Relaxed crystal structures

CaPd3N (Pm-3m), relaxed in r2SCAN:
{"group": "Pm-3m", "cell": {"a": 4.254}, "sites": [["Ca", "1a", 0, 0, 0], ["Pd", "3c", 0, 0.5, 0.5], ["N", "1b", 0.5, 0.5, 0.5]]}

Fe3InN (Pm-3m), relaxed in r2SCAN:
{"group": "Pm-3m", "cell": {"a": 3.886}, "sites": [["In", "1a", 0, 0, 0], ["Fe", "3c", 0, 0.5, 0.5], ["N", "1b", 0.5, 0.5, 0.5]]}
